Relaxed crystal structures

La2IrB10 (Pbam), relaxed in r2SCAN:
{"group": "Pbam", "cell": {"a": 5.777, "b": 11.529, "c": 4.252}, "sites": [["La", "4g", 0.2097, 0.3666, 0], ["Ir", "2b", 0, 0, 0.5], ["B", "4h", 0.0554, 0.1925, 0.5], ["B", "4h", 0.1198, 0.5435, 0.5], ["B", "4h", 0.1393, 0.6968, 0.5], ["B", "8i", 0.2167, 0.1176, 0.2009]]}

Pr2RhB10 (Pbam), relaxed in r2SCAN:
{"group": "Pbam", "cell": {"a": 5.747, "b": 11.458, "c": 4.222}, "sites": [["Pr", "4g", 0.2056, 0.3655, 0], ["Rh", "2b", 0, 0, 0.5], ["B", "4h", 0.0546, 0.1923, 0.5], ["B", "4h", 0.1196, 0.5432, 0.5], ["B", "4h", 0.1396, 0.6972, 0.5], ["B", "8i", 0.2167, 0.1178, 0.2002]]}

Th2CuB10 (Pbam), relaxed in r2SCAN:
{"group": "Pbam", "cell": {"a": 5.69, "b": 11.247, "c": 4.181}, "sites": [["Th", "4g", 0.1963, 0.3632, 0], ["Cu", "2b", 0, 0, 0.5], ["B", "4h", 0.0425, 0.1905, 0.5], ["B", "4h", 0.1217, 0.5413, 0.5], ["B", "4h", 0.1488, 0.6974, 0.5], ["B", "8i", 0.2084, 0.1155, 0.1988]]}

Th2BeB10 (Pbam), relaxed in r2SCAN:
{"group": "Pbam", "cell": {"a": 5.597, "b": 11.113, "c": 4.165}, "sites": [["Th", "4g", 0.2015, 0.3665, 0], ["Be", "2b", 0, 0, 0.5], ["B", "4h", 0.031, 0.1863, 0.5], ["B", "4h", 0.1288, 0.5389, 0.5], ["B", "4h", 0.157, 0.6965, 0.5], ["B", "8i", 0.1996, 0.112, 0.2001]]}

Th2MgB10 (Pbam), no spin, relaxed in r2SCAN:
{"group": "Pbam", "cell": {"a": 5.78, "b": 11.518, "c": 4.199}, "sites": [["Th", "4g", 0.2028, 0.3606, 0], ["Mg", "2b", 0, 0, 0.5], ["B", "4h", 0.0596, 0.1943, 0.5], ["B", "4h", 0.1171, 0.5426, 0.5], ["B", "4h", 0.1345, 0.6973, 0.5], ["B", "8i", 0.2249, 0.1202, 0.1977]]}

La2OsB10 (Pbam), relaxed in r2SCAN:
{"group": "Pbam", "cell": {"a": 5.803, "b": 11.546, "c": 4.255}, "sites": [["La", "4g", 0.2213, 0.3693, 0], ["Os", "2b", 0, 0, 0.5], ["B", "4h", 0.0586, 0.1921, 0.5], ["B", "4h", 0.1207, 0.5426, 0.5], ["B", "4h", 0.1358, 0.697, 0.5], ["B", "8i", 0.221, 0.1179, 0.2025]]}

Sr2PtB10 (Pbam), relaxed in r2SCAN:
{"group": "Pbam", "cell": {"a": 5.799, "b": 11.552, "c": 4.275}, "sites": [["Sr", "4g", 0.2025, 0.3642, 0], ["Pt", "2b", 0, 0, 0.5], ["B", "4h", 0.0523, 0.1927, 0.5], ["B", "4h", 0.1197, 0.5445, 0.5], ["B", "4h", 0.1456, 0.6966, 0.5], ["B", "8i", 0.2145, 0.1178, 0.2024]]}

Sr2PtB10 (Pbam), relaxed in HSEsol:
{"group": "Pbam", "cell": {"a": 5.757, "b": 11.467, "c": 4.255}, "sites": [["Sr", "4g", 0.2009, 0.3641, 0], ["Pt", "2b", 0, 0, 0.5], ["B", "4h", 0.0499, 0.1919, 0.5], ["B", "4h", 0.1213, 0.5443, 0.5], ["B", "4h", 0.1481, 0.6964, 0.5], ["B", "8i", 0.213, 0.1175, 0.2033]]}
